Relaxed surfaces of Y3GaO (Cmcm)

Miller indices refer to the conventional cell with roughly a = 3.7 Å, b = 12.3 Å, c = 9.5 Å. A slab's termination, or an adsorbate's site, needn't be the most stable one. Unless it was free, the lattice is the bulk crystal's, which may come from another functional.

A (113) slab (20 Ga, 20 O and 60 Y atoms, net moment 2.3 μB), relaxed in r2SCAN:
100
Lattice="12.7563 0 0 -3.1651 14.1259 0 0 0 26.9954" pbc="T T F"
Y 9.875 3.549 8.192
Y 3.41 3.565 8.183
O 2.131 13.914 8.254
Y -1.382 6.819 8.369
Y 4.998 6.79 8.397
Y 6.255 1.643 8.697
Y 3.242 0.084 8.795
Y -0.098 1.646 8.786
Ga 0.591 4.504 8.793
Ga 7.03 4.527 8.789
Y 9.587 0.152 8.889
Ga -0.828 11.304 8.927
Ga 5.687 11.334 8.91
O 3.233 7.868 9.21
O 9.608 7.864 9.199
Y 1.324 9.099 9.26
Y 7.693 9.111 9.309
Y 2.867 12.246 9.351
Y 9.198 12.216 9.485
O 4.284 2.082 9.955
O 10.633 2.112 9.993
Y 2.522 6.074 10.44
Y 8.911 6.092 10.439
Y 4.303 9.23 10.688
Y 10.657 9.205 10.707
Y 5.168 4.1 11.075
Y 11.553 4.105 11.107
O 2.235 10.382 11.099
O 8.6 10.41 11.105
Y 2.193 2.727 11.174
Y 8.597 2.735 11.177
Ga -0.163 6.933 11.154
Ga 6.215 6.94 11.162
Ga -1.843 13.953 11.154
Ga 4.491 13.996 11.2
Y 0.21 11.76 11.628
Y 6.599 11.778 11.656
Y 4.851 0.686 11.886
Y 11.289 0.663 11.851
O 3.185 4.742 12.353
O 9.552 4.742 12.36
Y 1.557 8.776 12.807
Y 7.912 8.796 12.838
Y 3.137 11.824 12.946
Y 9.545 11.812 12.971
Ga 0.201 2.508 13.443
Ga 6.61 2.474 13.424
Y 4.197 6.716 13.422
Y 10.561 6.721 13.425
O 1.108 13.098 13.483
O 7.477 13.12 13.512
Y 1.189 5.371 13.57
Y 7.552 5.376 13.574
Ga -1.208 9.585 13.553
Ga 5.14 9.618 13.572
Y 2.204 0.28 14.024
Y 8.612 0.268 14.049
Y 3.838 3.296 14.157
Y 10.192 3.316 14.189
O 2.197 7.35 14.636
O 8.565 7.35 14.643
Y 0.461 11.429 15.145
Y 6.898 11.406 15.11
Y 5.15 0.314 15.339
Y 11.54 0.332 15.368
Ga -0.844 5.159 15.841
Ga 5.534 5.152 15.833
Y 3.152 9.357 15.818
Y 9.557 9.365 15.821
Ga 4.093 12.222 15.795
Ga -2.329 12.265 15.842
O 3.149 1.682 15.891
O 9.515 1.71 15.896
Y 0.197 7.987 15.888
Y 6.582 7.992 15.92
Y 1.093 2.887 16.289
Y 7.446 2.862 16.307
Y 2.838 6 16.557
Y 9.228 6.018 16.555
O 1.117 9.98 17.003
O 7.465 10.01 17.04
Y -0.614 14.002 17.51
Y 5.717 13.972 17.644
Y 4.056 2.981 17.686
Y 10.425 2.993 17.735
O 2.142 4.228 17.796
O 8.516 4.224 17.785
Ga 6.062 0.758 18.085
Ga 12.577 0.788 18.069
Y 2.162 11.94 18.107
Ga -1.598 7.588 18.202
Ga 4.72 7.565 18.207
Y -0.909 10.446 18.21
Y 8.508 12.008 18.2
Y 5.495 10.449 18.299
Y 0.375 5.273 18.627
Y 6.751 5.302 18.599
O 6.453 12.304 18.742
Y 1.874 8.543 18.803
Y 8.339 8.527 18.812
